Relaxed surfaces of Nb5Si3 (I4/mcm)

Miller indices refer to the conventional cell with roughly a = 10.0 Å, c = 5.1 Å. A slab's termination, or an adsorbate's site, needn't be the most stable one. Unless it was free, the lattice is the bulk crystal's, which may come from another functional.

A (101) slab with Si2 beyond the crystal's formula (25 Nb and 17 Si atoms), relaxed in r2SCAN:
42
Lattice="7.5437 0 0 0.8496 7.4957 0 0 0 27.5722" pbc="T T F"
Si 4.942 2.075 7.716
Nb 7.289 2.791 8.617
Si 4.993 6.718 9.107
Si 0.405 0.346 9.181
Nb 2.77 1.558 9.175
Nb 4.717 4.167 9.151
Nb 7.329 5.608 9.557
Si 1.898 3.968 9.683
Nb 5.58 1.16 10.102
Nb 2.809 6.312 10.628
Si 6.374 3.492 11.129
Nb 0.953 1.872 11.414
Nb 3.766 3.367 11.449
Si 8.001 7.118 11.54
Nb 5.565 5.974 11.713
Si 3.34 0.767 11.883
Nb 0.961 4.63 12.305
Nb 5.735 1.326 13.004
Si 3.365 5.181 13.375
Nb 2.009 7.452 13.642
Nb 2.929 2.602 13.786
Si 7.136 6.338 13.786
Nb 5.758 4.063 13.93
Si 0.317 2.459 14.197
Nb 4.731 7.166 14.569
Nb 1.136 4.786 15.267
Si 4.707 1.987 15.689
Nb 6.825 0.363 15.859
Si 6.264 5.567 16.032
Nb 2.075 1.857 16.123
Nb 3.877 4.483 16.158
Si 2.507 6.775 16.443
Nb 6.8 3.139 16.945
Nb 4.913 7.301 17.47
Si 1.688 3.78 17.89
Nb 7.84 6.065 18.015
Nb 1.173 1.002 18.422
Nb 3.984 2.643 18.397
Si 5.455 4.855 18.391
Si 6.151 1.015 18.465
Nb 3.1 5.787 18.955
Si 3.226 0.542 19.856

A (101) slab with Nb3Si3 beyond the crystal's formula (48 Nb and 30 Si atoms), relaxed in r2SCAN:
78
Lattice="10.0497 0 0 0 11.2532 0 0 0 25.3962" pbc="T T F"
Nb 2.26 7.235 7.647
Si 1.65 0.782 8.014
Si 6.72 6.388 8.026
Nb 10.033 2.728 8.131
Nb 4.865 8.226 8.064
Si 10.046 8.506 8.074
Nb 4.268 0.316 8.185
Si 5.076 2.821 8.153
Nb 9.35 5.978 8.211
Nb 4.322 5.389 8.442
Nb 9.27 11.07 8.527
Si 1.689 4.888 8.605
Si 6.641 10.468 8.612
Nb 7.277 4.033 9.02
Nb 2.199 9.651 9.014
Nb 2.82 2.686 9.533
Nb 7.842 8.306 9.545
Si 8.422 1.917 10.129
Si 3.366 7.506 10.102
Nb 5.803 1.352 10.265
Nb 0.753 7.021 10.301
Nb 0.027 3.919 10.374
Si 5.029 3.882 10.434
Nb 5.004 9.503 10.373
Si 10.044 9.53 10.428
Nb 0.758 0.845 10.626
Nb 5.771 6.455 10.614
Si 3.394 0.351 10.809
Si 8.399 5.976 10.826
Nb 2.829 5.16 11.225
Nb 7.841 10.791 11.193
Nb 7.231 3.811 11.915
Nb 2.197 9.452 11.924
Si 1.631 3.012 12.302
Si 6.652 8.645 12.301
Nb 9.25 8.149 12.548
Nb 4.237 2.514 12.555
Si 5.01 5.057 12.698
Nb 10.046 5.057 12.698
Nb 5.007 10.684 12.698
Si 10.018 10.684 12.698
Nb 9.25 1.965 12.848
Nb 4.237 7.6 12.842
Si 6.652 1.469 13.095
Si 1.631 7.102 13.094
Nb 2.197 0.662 13.472
Nb 7.231 6.303 13.481
Nb 2.829 4.954 14.171
Nb 7.841 10.577 14.204
Si 8.399 4.138 14.57
Si 3.394 9.763 14.587
Nb 5.771 3.659 14.782
Nb 0.758 9.27 14.77
Nb 5.004 0.611 15.023
Si 10.044 0.584 14.968
Nb 0.027 6.195 15.022
Si 5.029 6.232 14.962
Nb 0.753 3.093 15.095
Nb 5.803 8.762 15.131
Si 3.366 2.608 15.294
Si 8.422 8.197 15.267
Nb 7.842 1.808 15.851
Nb 2.82 7.428 15.864
Nb 2.199 0.463 16.382
Nb 7.277 6.081 16.376
Si 1.689 5.226 16.791
Si 6.641 10.899 16.784
Nb 9.27 10.297 16.869
Nb 4.322 4.725 16.954
Nb 9.35 4.136 17.186
Si 5.076 7.293 17.243
Nb 4.268 9.798 17.211
Si 10.046 1.608 17.322
Nb 4.865 1.888 17.332
Nb 10.033 7.386 17.265
Si 6.72 3.726 17.37
Si 1.65 9.332 17.382
Nb 2.26 2.879 17.749

A (101) slab with Nb3Si5 beyond the crystal's formula (58 Nb and 38 Si atoms), relaxed in r2SCAN:
96
Lattice="7.5437 0 0 -1.6993 14.9914 0 0 0 29.8331" pbc="T T F"
Si 3.235 6.175 7.712
Nb 5.582 5.472 8.62
Si 3.314 1.489 9.116
Nb 3.023 4.063 9.145
Si 2.452 9.066 9.094
Nb 1.078 6.706 9.156
Si 6.224 7.924 9.176
Nb 2.114 11.6 9.21
Si 7.049 0.363 9.252
Nb 0.193 14.265 9.297
Nb 5.637 2.614 9.522
Nb 4.786 10.186 9.612
Si 0.184 4.286 9.671
Si -0.576 11.773 9.738
Nb 3.876 7.088 10.105
Nb 2.987 14.512 10.117
Nb 1.091 1.943 10.629
Nb 0.286 9.441 10.6
Si 4.672 4.751 11.122
Si 3.816 12.244 11.205
Nb 2.061 4.875 11.433
Nb 6.794 6.378 11.399
Nb 5.966 13.831 11.388
Si 6.279 1.108 11.528
Si 5.456 8.62 11.525
Nb 1.242 12.36 11.49
Nb 3.864 2.264 11.701
Nb 3.02 9.755 11.71
Si 1.631 7.484 11.878
Si 0.771 14.975 11.906
Nb 6.784 3.611 12.307
Nb 5.956 11.099 12.303
Nb 4.023 6.92 13.012
Nb 3.159 14.416 13.018
Si 1.653 3.05 13.347
Si 0.802 10.549 13.394
Nb 0.278 0.783 13.647
Nb -0.551 8.286 13.644
Si 5.42 1.893 13.79
Nb 1.241 5.638 13.758
Si 4.586 9.394 13.794
Nb 0.377 13.134 13.791
Nb 4.033 4.162 13.935
Nb 3.182 11.658 13.944
Si 6.16 5.77 14.148
Si 5.3 13.271 14.164
Nb 3.009 1.102 14.587
Nb 2.17 8.582 14.565
Nb 6.981 3.451 15.246
Nb 6.12 10.962 15.268
Si 2.99 6.273 15.669
Si 2.13 13.774 15.685
Nb 5.957 0.391 15.898
Nb 5.108 7.886 15.889
Si 4.57 2.66 16.043
Nb 0.369 6.41 16.043
Si 3.704 10.15 16.039
Nb -0.494 13.906 16.075
Nb 2.168 3.77 16.186
Nb 1.297 11.258 16.189
Si -0.056 8.995 16.439
Si 0.793 1.503 16.486
Nb 5.131 5.128 16.816
Nb 4.267 12.624 16.822
Nb 3.206 0.942 17.526
Nb 2.335 8.445 17.53
Si -0.025 4.569 17.927
Si -0.885 12.06 17.955
Nb 6.125 2.289 18.132
Nb 5.271 9.789 18.123
Si 3.711 3.444 18.305
Nb -0.496 7.184 18.343
Si 2.834 10.924 18.308
Nb 2.324 5.713 18.446
Nb 1.496 13.166 18.434
Nb -1.314 14.669 18.4
Si 4.474 7.3 18.628
Si 3.619 14.793 18.711
Nb 1.355 2.61 19.204
Nb 0.461 10.103 19.233
Nb 5.304 5.032 19.716
Nb 4.415 12.456 19.728
Si 1.323 7.771 20.095
Si 2.262 0.266 20.162
Nb 3.505 9.358 20.221
Nb 4.353 1.939 20.311
Nb 0.553 5.279 20.536
Si 2.94 4.19 20.581
Nb 6.176 7.944 20.624
Nb 6.967 0.489 20.688
Si 6.675 3.063 20.717
Si 5.838 10.478 20.739
Si 2.066 11.62 20.657
Nb -0.331 12.838 20.677
Nb 2.708 14.072 21.213
Si 5.056 13.369 22.121

A (101) slab with Nb2 beyond the crystal's formula (62 Nb and 36 Si atoms), relaxed in r2SCAN:
98
Lattice="7.5437 0 0 -1.6993 14.9914 0 0 0 29.034" pbc="T T F"
Nb 0.961 2.186 7.735
Nb 4.758 12.85 8.335
Nb 5.679 5.376 8.393
Si 3.297 1.511 8.568
Si 7.036 0.368 8.686
Nb 3.058 4.094 8.746
Si 6.206 7.891 8.73
Si 2.409 9.027 8.701
Nb 2.288 11.624 8.744
Nb 1.011 6.724 8.894
Nb 0.183 14.276 8.866
Nb 5.658 2.615 9.138
Si 0.292 4.213 9.233
Nb 4.771 10.127 9.157
Si -0.608 11.744 9.241
Nb 3.845 7.067 9.689
Nb 2.99 14.541 9.693
Nb 0.236 9.424 10.221
Nb 1.092 1.913 10.345
Si 4.638 4.748 10.781
Si 3.81 12.246 10.797
Nb 6.774 6.375 10.974
Nb 1.208 12.355 11.012
Nb 5.921 13.882 10.963
Si 6.255 1.106 11.138
Nb 2.06 4.87 11.058
Si 5.423 8.599 11.136
Nb 3.855 2.241 11.313
Nb 3.005 9.756 11.314
Si 1.616 7.479 11.517
Si 0.794 14.939 11.512
Nb 6.777 3.602 11.903
Nb 5.945 11.087 11.897
Nb 4.015 6.912 12.628
Nb 3.177 14.403 12.631
Si 1.64 3.067 12.989
Si 0.809 10.544 12.954
Nb 0.277 0.795 13.266
Nb -0.568 8.292 13.26
Si 5.427 1.895 13.391
Nb 1.237 5.639 13.392
Si 4.579 9.384 13.391
Nb 0.394 13.115 13.373
Nb 4.04 4.169 13.533
Nb 3.197 11.659 13.523
Si 6.157 5.781 13.767
Si 5.312 13.268 13.753
Nb 3.014 1.089 14.172
Nb 2.165 8.587 14.179
Nb 6.976 3.464 14.862
Nb 6.125 10.957 14.855
Si 2.978 6.276 15.28
Si 2.133 13.763 15.267
Nb 5.95 0.384 15.501
Nb 5.093 7.885 15.511
Si 4.563 2.658 15.643
Si 3.711 10.16 15.643
Nb -0.49 13.905 15.642
Nb 0.352 6.43 15.661
Nb 2.169 3.758 15.768
Nb 1.314 11.252 15.774
Si 0.806 1.486 16.045
Si -0.062 9 16.08
Nb 5.113 5.141 16.403
Nb 4.275 12.632 16.406
Nb 3.213 0.951 17.131
Nb 2.345 8.457 17.137
Si -0.047 4.605 17.522
Si -0.869 12.065 17.517
Nb 6.135 2.311 17.721
Nb 5.285 9.788 17.72
Si 3.734 3.447 17.896
Si 2.868 10.945 17.898
Nb -0.461 7.189 18.022
Nb -1.313 14.674 17.976
Nb 2.369 5.662 18.071
Nb 1.516 13.169 18.06
Si 4.481 7.298 18.237
Si 3.652 14.796 18.253
Nb 1.353 2.64 18.689
Nb 0.511 10.12 18.813
Nb 5.301 5.003 19.341
Nb 4.446 12.477 19.345
Si 2.154 0.34 19.801
Si 1.355 7.8 19.793
Nb 4.331 1.937 19.896
Nb 3.519 9.417 19.877
Nb -0.265 12.82 20.14
Nb 0.564 5.268 20.168
Nb 6.931 0.459 20.288
Si 2.954 4.184 20.348
Nb 6.002 7.92 20.29
Si 5.881 10.517 20.333
Si 2.084 11.653 20.304
Si 6.693 3.041 20.466
Nb 2.611 14.168 20.641
Nb 3.532 6.694 20.699
Nb 1.485 2.366 21.299

A (101) slab with Nb2Si2 beyond the crystal's formula (62 Nb and 38 Si atoms), relaxed in r2SCAN:
100
Lattice="7.5437 0 0 1.6993 14.9914 0 0 0 29.8331" pbc="T T F"
Si 1.829 3.933 7.707
Nb 5.476 1.185 8.138
Nb 2.708 6.187 8.617
Nb 3.74 13.696 8.743
Si 6.424 3.443 8.955
Nb 0.988 1.85 9.113
Nb 3.854 3.389 9.148
Si 7.227 10.931 9.114
Nb 4.642 11.111 9.145
Si 8.849 14.554 9.083
Si 7.904 7.071 9.162
Nb 1.78 9.26 9.283
Nb 6.453 13.434 9.531
Nb 5.535 5.877 9.576
Si 4.154 8.171 9.603
Si 3.373 0.739 9.71
Nb 0.924 4.636 10.095
Nb 1.822 12.121 10.082
Nb 6.56 8.802 10.618
Nb 5.778 1.304 10.75
Si 3.348 5.166 11.117
Si 4.183 12.661 11.211
Nb 1.963 7.461 11.383
Nb 3.785 10.086 11.391
Nb 2.824 14.967 11.363
Nb 2.929 2.603 11.489
Si 7.137 6.373 11.545
Si 7.999 13.84 11.55
Nb 5.732 4.092 11.725
Nb 6.574 11.583 11.715
Si 0.317 2.484 11.88
Si 1.142 9.953 11.9
Nb 4.719 7.145 12.303
Nb 5.573 14.646 12.315
Nb 1.128 4.774 13.024
Nb 1.98 12.267 13.023
Si 5.545 9.484 13.342
Si 4.683 1.981 13.395
Nb 6.791 0.362 13.671
Nb 7.629 7.87 13.656
Nb 2.072 1.858 13.785
Si 6.268 5.607 13.795
Nb 2.939 9.366 13.758
Si 7.126 13.1 13.794
Nb 3.854 4.489 13.948
Nb 4.707 11.975 13.925
Si 2.498 6.781 14.145
Si 3.343 14.26 14.168
Nb 6.802 3.115 14.569
Nb 7.647 10.62 14.576
Nb 4.887 7.324 15.264
Nb 5.741 14.81 15.257
Si 1.647 3.658 15.688
Si 2.501 11.17 15.665
Nb 7.835 5.949 15.885
Nb 8.682 13.455 15.908
Si 5.421 4.832 16.039
Nb 2.073 8.581 16.048
Si 6.262 12.33 16.039
Nb 1.206 1.072 16.075
Nb 4.059 2.569 16.177
Nb 4.898 10.077 16.162
Si 7.006 8.458 16.438
Si 6.144 0.955 16.491
Nb 3.017 5.664 16.809
Nb 3.864 13.163 16.81
Nb 6.969 3.294 17.53
Nb 7.815 10.784 17.518
Si 3.004 0.485 17.933
Si 3.828 7.955 17.953
Nb 5.956 6.347 18.108
Nb 6.815 13.847 18.118
Si 4.551 4.066 18.288
Nb 1.216 7.836 18.344
Si 5.389 11.59 18.283
Nb 0.36 0.353 18.442
Nb 2.182 2.978 18.45
Nb 3.021 10.463 18.47
Si 1.662 12.769 18.622
Si 0.797 5.272 18.716
Nb 5.911 9.135 19.083
Nb 5.129 1.637 19.215
Nb 3.221 5.803 19.738
Nb 4.022 13.309 19.751
Si 8.316 9.7 20.123
Si 7.535 2.268 20.23
Nb 6.154 4.562 20.258
Nb 6.935 11.996 20.302
Nb 2.365 1.179 20.55
Si 3.785 3.368 20.671
Nb 7.835 7.05 20.685
Nb 3.157 8.588 20.72
Si 4.539 10.876 20.75
Nb 8.746 14.319 20.688
Si 6.161 14.5 20.72
Si 5.265 6.996 20.878
Nb 2.104 11.734 21.09
Nb 1.437 4.252 21.216
Nb 6.213 9.253 21.695
Si 2.316 6.506 22.126

A (101) slab with Nb4Si12 beyond the crystal's formula (44 Nb and 36 Si atoms), relaxed in r2SCAN:
80
Lattice="10.0497 0 0 0 11.2532 0 0 0 25.3962" pbc="T T F"
Si 7.842 8.344 7.894
Si 2.506 2.766 7.954
Si 3.359 7.589 8.022
Si 10.001 9.565 8.041
Si 8.373 1.923 8.078
Nb 0.095 3.771 8.107
Si 5.045 4.049 8.143
Nb 5.251 9.417 8.084
Nb 0.708 7.085 8.2
Si 5.741 0.949 8.319
Nb 0.679 0.842 8.407
Nb 5.749 6.55 8.43
Si 8.382 6.001 8.548
Si 3.341 0.425 8.614
Nb 2.81 5.165 8.954
Nb 7.834 10.772 8.998
Nb 2.201 9.477 9.511
Nb 7.262 3.863 9.562
Nb 4.326 2.476 10.192
Si 1.665 3.057 10.241
Si 6.688 8.655 10.215
Nb 9.309 8.143 10.322
Si 5.008 5.046 10.407
Nb 10.042 5.046 10.355
Nb 5.025 10.638 10.403
Si 0.005 10.657 10.424
Nb 9.308 1.97 10.605
Nb 4.287 7.62 10.607
Si 1.668 7.112 10.806
Si 6.705 1.505 10.871
Nb 2.234 0.663 11.229
Nb 7.228 6.282 11.218
Nb 2.834 4.956 11.901
Nb 7.85 10.565 11.905
Si 8.43 4.143 12.28
Si 3.382 9.767 12.32
Nb 5.804 3.629 12.525
Nb 0.792 9.277 12.527
Si 0.027 0.57 12.698
Nb 5.038 0.57 12.698
Nb 0.021 6.196 12.698
Si 5.051 6.196 12.698
Nb 0.792 3.115 12.87
Nb 5.804 8.763 12.871
Si 3.382 2.625 13.076
Si 8.43 8.249 13.116
Nb 7.85 1.827 13.491
Nb 2.834 7.436 13.495
Nb 2.234 0.476 14.167
Nb 7.228 6.111 14.178
Si 6.705 10.888 14.525
Si 1.668 5.28 14.59
Nb 4.287 4.772 14.79
Nb 9.308 10.422 14.791
Si 0.005 1.735 14.972
Nb 5.025 1.754 14.993
Si 5.008 7.346 14.989
Nb 10.042 7.346 15.042
Nb 9.309 4.249 15.074
Si 6.688 3.737 15.181
Si 1.665 9.336 15.155
Nb 4.326 9.917 15.204
Nb 7.262 8.529 15.834
Nb 2.201 2.916 15.885
Nb 7.834 1.621 16.399
Nb 2.81 7.227 16.442
Si 3.341 0.714 16.782
Si 8.382 6.391 16.849
Nb 0.679 0.297 16.99
Nb 5.749 5.842 16.966
Si 5.741 0.191 17.078
Nb 0.708 5.308 17.196
Nb 5.251 2.975 17.312
Si 5.045 8.343 17.254
Nb 0.095 8.622 17.289
Si 8.373 10.47 17.318
Si 10.001 2.827 17.355
Si 3.359 4.803 17.374
Si 2.506 9.627 17.442
Si 7.842 4.048 17.502

A (101) slab with Nb4Si12 beyond the crystal's formula (54 Nb and 42 Si atoms), relaxed in r2SCAN:
96
Lattice="7.5437 0 0 -1.6993 14.9914 0 0 0 27.6571" pbc="T T F"
Si 3.497 6.067 7.731
Si 2.757 14.031 7.858
Si 0.487 1.805 8.007
Nb 5.431 1.588 8.092
Si 1.194 5.637 8.093
Si -0.091 9.305 8.093
Si 0.398 13.241 8.064
Nb 2.625 3.43 8.21
Nb 1.829 11.147 8.159
Si 5.139 9.074 8.344
Nb 5.558 14.315 8.415
Nb 6.372 6.766 8.467
Si 5.032 4.441 8.587
Si 4.17 12.18 8.719
Nb 1.921 8.004 9.014
Nb 2.657 0.644 9.052
Nb -0.946 11.399 9.508
Nb -0.138 3.887 9.557
Si 5.018 0.04 10.226
Nb 3.787 10.11 10.187
Nb 2.843 5.231 10.325
Si 4.208 7.531 10.263
Nb 1.939 12.765 10.321
Nb 4.636 2.592 10.371
Si 0.467 6.323 10.433
Si -0.431 13.857 10.432
Nb 7.415 1.125 10.609
Nb -0.908 8.597 10.606
Si 1.991 2.755 10.849
Si 1.158 10.251 10.761
Nb 5.587 5.536 11.239
Nb 4.723 13.047 11.254
Nb 1.981 7.938 11.907
Nb 2.811 0.451 11.953
Si 5.537 10.693 12.201
Si 6.389 3.224 12.295
Nb 0.082 12.32 12.542
Nb 0.944 4.843 12.568
Nb 2.937 10.841 12.638
Nb 3.782 3.366 12.712
Si -0.423 7.102 12.701
Si -1.281 14.608 12.7
Nb 5.548 0.748 12.875
Nb 4.706 8.24 12.861
Si 3.341 5.946 13.104
Si 2.5 13.428 13.059
Nb 0.948 2.103 13.493
Nb 0.097 9.594 13.468
Nb 5.748 5.397 14.189
Nb 4.896 12.888 14.164
Si 3.345 1.563 14.598
Si 2.504 9.046 14.553
Nb 1.138 6.751 14.796
Nb 0.297 14.244 14.782
Nb 2.062 11.626 14.945
Si 7.126 0.384 14.957
Nb 2.908 4.15 15.019
Si 6.267 7.889 14.956
Nb 5.762 2.672 15.116
Nb 4.9 10.148 15.089
Si -0.544 11.767 15.363
Si 0.308 4.298 15.456
Nb 3.034 14.54 15.704
Nb 3.863 7.054 15.75
Nb 1.121 1.944 16.403
Nb 0.257 9.455 16.418
Si 3.853 12.236 16.809
Si 4.687 4.741 16.897
Nb -1.57 13.866 17.048
Nb 6.752 6.394 17.051
Si 6.275 1.134 17.225
Si 5.378 8.669 17.224
Nb 3.906 2.226 17.336
Nb 3.002 9.761 17.332
Nb 1.209 12.4 17.286
Si 1.636 7.46 17.394
Si 0.827 14.952 17.431
Nb 2.058 4.881 17.47
Nb 6.79 3.593 18.149
Nb 5.982 11.105 18.1
Nb 3.923 6.987 18.643
Nb 3.188 14.347 18.605
Si 1.674 2.811 18.938
Si 0.812 10.55 19.07
Nb 0.287 0.676 19.242
Nb -0.527 8.225 19.19
Si 0.705 5.917 19.313
Nb 3.22 11.562 19.447
Nb 4.015 3.844 19.498
Si 5.446 1.751 19.593
Si 5.936 5.687 19.564
Si 4.651 9.355 19.564
Nb 0.413 13.403 19.565
Si 5.358 13.186 19.65
Si 3.087 0.961 19.799
Si 2.348 8.924 19.926

A (101) slab with Nb2 beyond the crystal's formula (27 Nb and 15 Si atoms), relaxed in r2SCAN:
42
Lattice="7.5437 0 0 0.8496 7.4957 0 0 0 26.773" pbc="T T F"
Nb 5.458 1.214 7.733
Nb 2.86 6.216 8.354
Si 6.4 3.466 8.554
Nb 3.809 3.516 8.743
Si 7.966 7.054 8.669
Nb 0.915 1.821 8.855
Nb 5.573 5.948 9.126
Si 3.353 0.781 9.238
Nb 0.956 4.63 9.685
Nb 5.75 1.317 10.338
Si 3.346 5.169 10.773
Nb 1.952 7.467 10.955
Nb 2.933 2.617 11.059
Si 7.136 6.358 11.138
Nb 5.733 4.099 11.31
Si 0.318 2.486 11.501
Nb 4.708 7.16 11.912
Nb 1.13 4.792 12.631
Si 4.656 1.994 13.001
Nb 6.768 0.381 13.261
Nb 2.062 1.863 13.387
Si 6.257 5.613 13.387
Nb 3.854 4.515 13.512
Si 2.489 6.796 13.772
Nb 6.8 3.118 14.142
Nb 4.894 7.326 14.861
Si 1.639 3.666 15.272
Nb 7.82 5.963 15.463
Si 5.417 4.823 15.635
Nb 1.215 1.082 15.715
Nb 4.049 2.603 15.818
Si 6.176 0.959 16
Nb 3.038 5.632 16.435
Nb 6.981 3.273 17.088
Si 2.991 0.458 17.535
Nb 6.001 6.33 17.647
Nb 2.233 2.997 17.918
Nb 0.223 0.314 18.03
Si 4.632 4.077 18.104
Si 0.83 5.229 18.219
Nb 5.19 1.56 18.419
Nb 3.174 5.911 19.04

A (210) slab (50 Nb and 30 Si atoms), relaxed in r2SCAN:
80
Lattice="5.0634 0 0 0 22.4718 0 0 0 25.2473" pbc="T T F"
Si 0 18.022 7.492
Nb 2.532 9.603 7.639
Nb 2.532 12.73 7.766
Si 0 0.684 8.006
Nb 2.532 2.229 8.033
Si 1.321 4.539 8.051
Si 3.742 4.539 8.051
Si 0 8.229 8.063
Nb 1.297 15.805 8.227
Nb 3.766 15.805 8.227
Nb 0 20.526 8.168
Nb 0 10.869 8.433
Nb 2.532 6.875 8.486
Si 0 13.515 8.564
Nb 2.532 18.592 8.645
Nb 2.532 21.965 8.82
Nb 0 2.835 9.629
Nb 0 6.08 9.746
Si 2.532 11.151 9.715
Nb 0 17.926 10.162
Nb 2.532 13.774 10.26
Si 2.532 1.515 10.443
Nb 2.532 4.186 10.44
Nb 1.258 8.954 10.379
Nb 3.805 8.954 10.379
Si 2.532 16.51 10.406
Si 1.274 20.233 10.372
Si 3.79 20.233 10.372
Nb 0 0.055 10.662
Nb 0 11.915 10.884
Nb 0 15.126 10.936
Si 2.532 6.753 11.104
Si 0 4.449 11.833
Nb 2.532 18.598 11.994
Nb 2.532 21.858 12.051
Nb 2.532 11.182 12.343
Nb 0 7.02 12.541
Nb 1.262 2.247 12.624
Nb 3.801 2.247 12.624
Si 0 9.768 12.565
Si 1.269 13.483 12.624
Si 3.795 13.483 12.624
Si 0 17.198 12.682
Nb 0 19.946 12.706
Nb 2.532 15.784 12.904
Nb 2.532 5.108 13.196
Nb 2.532 8.368 13.253
Si 0 0.045 13.415
Si 2.532 20.213 14.143
Nb 0 11.84 14.312
Nb 0 15.051 14.363
Nb 0 4.439 14.585
Nb 2.532 0.308 14.808
Si 2.532 2.979 14.804
Si 2.532 10.456 14.841
Si 1.274 6.733 14.875
Si 3.79 6.733 14.875
Nb 1.258 18.013 14.869
Nb 3.805 18.013 14.869
Nb 2.532 13.192 14.987
Nb 0 9.04 15.085
Si 2.532 15.815 15.532
Nb 0 20.886 15.502
Nb 0 1.659 15.618
Nb 2.532 5.001 16.428
Nb 2.532 8.374 16.602
Si 0 13.451 16.683
Nb 0 16.098 16.814
Nb 2.532 20.091 16.761
Nb 1.297 11.161 17.02
Nb 3.766 11.161 17.02
Nb 0 6.44 17.08
Nb 2.532 2.265 17.214
Si 0 3.81 17.241
Si 0 18.737 17.184
Si 1.321 22.428 17.196
Si 3.742 22.428 17.196
Nb 2.532 14.236 17.481
Nb 2.532 17.363 17.608
Si 0 8.944 17.755

A (211) slab (40 Nb and 24 Si atoms), relaxed in r2SCAN:
64
Lattice="7.5437 0 0 -2.5489 10.0839 0 0 0 27.7765" pbc="T T F"
Nb 5.423 3.954 7.743
Nb -0.031 8.583 7.829
Nb 4.666 0.746 7.931
Si -0.446 5.919 7.896
Nb 4.659 7.055 7.913
Si 2.047 1.076 8.338
Si 2.45 8.516 8.842
Nb 0.93 3.753 8.911
Si 3.3 5.059 8.921
Nb 4.903 9.672 8.905
Si 6.4 2.212 9.398
Nb 3.815 2.468 9.626
Si -1.251 7.539 9.762
Nb 1.148 6.474 9.979
Nb 5.746 4.986 10.115
Nb 0.28 9.591 10.367
Nb 3.857 7.199 10.714
Nb 0.954 1.742 10.934
Nb 5.566 0.234 11.009
Nb 2.916 4.167 11.357
Si -2.127 9.232 11.397
Si 0.306 4.473 11.616
Si 3.35 1.699 12.172
Nb 5.734 2.921 12.179
Si 1.669 8.364 12.227
Nb -0.736 7.166 12.286
Si 4.684 5.603 12.751
Si 7.124 0.852 13.048
Nb 2.059 5.871 13.046
Nb -0.572 9.879 13.432
Nb 4.038 8.379 13.476
Nb 1.127 2.905 13.651
Nb 4.717 0.479 14.126
Nb 3.868 3.589 14.345
Nb -0.743 5.089 14.3
Si 6.264 2.532 14.729
Nb 1.236 7.597 14.73
Si -1.388 7.865 15.025
Si 1.626 5.104 15.549
Nb 4.031 6.303 15.49
Nb 0.11 0.463 15.597
Si 2.494 1.685 15.604
Si 2.99 8.995 16.16
Si 5.423 4.236 16.38
Nb 0.38 9.301 16.42
Nb 4.89 1.643 16.843
Nb 0.278 3.15 16.767
Nb -0.561 6.269 17.062
Nb 3.015 3.877 17.409
Nb 5.093 8.482 17.662
Nb 2.147 6.994 17.798
Si 4.546 5.929 18.014
Nb 2.029 0.916 18.151
Si 6.988 1.172 18.378
Nb 5.936 3.796 18.872
Si 0.845 4.952 18.934
Si -0.005 8.409 18.856
Nb 2.366 9.715 18.866
Si 3.797 2.308 19.438
Nb 1.178 2.638 19.846
Nb 3.327 4.885 19.947
Nb -1.364 6.413 19.863
Si 3.741 7.549 19.88
Nb -2.127 9.514 20.034

A (312) slab (60 Nb and 36 Si atoms), relaxed in r2SCAN:
96
Lattice="7.5437 0 0 -3.3985 17.117 0 0 0 26.6982" pbc="T T F"
Nb 4.592 1.49 7.424
Nb 5.397 4.748 7.774
Si 1.895 1.91 7.896
Si 1.591 16.179 7.931
Nb 7.32 0.327 8.112
Si -0.468 6.626 8.305
Si -2.21 15.136 8.255
Nb 4.649 7.762 8.517
Nb 4.91 12.595 8.56
Nb -0.04 9.219 8.714
Nb 0.176 14.047 8.712
Nb 0.937 4.322 8.88
Si 6.367 2.736 9.085
Si 3.3 5.612 9.159
Nb 2.273 11.538 9.198
Nb 3.784 2.923 9.339
Nb -0.583 16.969 9.302
Nb 3.015 14.552 9.41
Si 2.426 9.019 9.733
Si -0.485 11.682 9.693
Nb 4.903 10.12 10.009
Nb 5.553 0.47 10.261
Nb 5.736 5.287 10.307
Si -1.265 7.85 10.44
Si -2.968 16.431 10.375
Nb 0.937 1.95 10.48
Nb 1.13 6.769 10.458
Nb -1.601 14.234 10.809
Si 3.83 12.595 11.044
Si 0.787 15.43 11.055
Nb 3.84 7.345 11.322
Nb 1.245 12.799 11.292
Nb 2.908 4.255 11.373
Nb 0.276 9.768 11.391
Si 3.347 1.666 11.666
Si 0.301 4.494 11.675
Nb 5.72 2.88 11.937
Nb 3.003 10.326 12.221
Nb 3.187 15.193 12.274
Si 7.128 0.667 12.358
Si 5.408 9.204 12.388
Nb -1.574 11.799 12.443
Nb -1.41 16.68 12.503
Nb -0.754 7.003 12.853
Si 4.66 5.39 13.028
Si 1.642 8.196 13.048
Nb 4.72 0.086 13.334
Nb 0.412 14.168 13.343
Nb 1.124 2.572 13.365
Nb 2.034 5.608 13.355
Si 0.804 11.58 13.65
Si -2.214 14.385 13.67
Nb 3.2 12.772 13.846
Nb 3.856 3.096 14.195
Si 6.26 1.992 14.34
Nb 4.02 7.976 14.256
Si 4.582 10.571 14.31
Nb -0.741 4.582 14.425
Nb -0.557 9.449 14.477
Nb -3.274 16.895 14.761
Si 2.497 0.992 15.032
Si 2.145 15.281 15.023
Nb 2.17 10.008 15.307
Nb -0.462 15.52 15.326
Nb 1.201 6.976 15.406
Nb -1.394 12.43 15.376
Si 1.658 4.345 15.643
Si -1.384 7.18 15.654
Nb 4.047 5.542 15.889
Nb 4.907 0.708 16.218
Nb 1.316 13.006 16.24
Si 5.414 3.344 16.323
Si 3.711 11.925 16.258
Nb 0.291 2.188 16.437
Nb 4.253 14.488 16.391
Nb 5.086 9.655 16.689
Si 2.931 8.093 17.005
Si 0.019 10.756 16.965
Nb -0.569 5.223 17.289
Nb 3.028 2.806 17.396
Nb -1.338 16.853 17.359
Nb 0.173 8.237 17.5
Si -0.854 14.163 17.539
Si 3.622 17.039 17.614
Nb 1.509 15.453 17.818
Nb 2.27 5.728 17.986
Nb 2.486 10.557 17.985
Nb 5.079 7.18 18.138
Nb -2.203 12.013 18.181
Si 4.656 4.639 18.443
Si 2.914 13.149 18.393
Nb 6.068 2.331 18.586
Si 3.95 0.748 18.802
Si 0.855 3.596 18.767
Nb -2.951 15.027 18.924
Nb 1.252 1.169 19.274
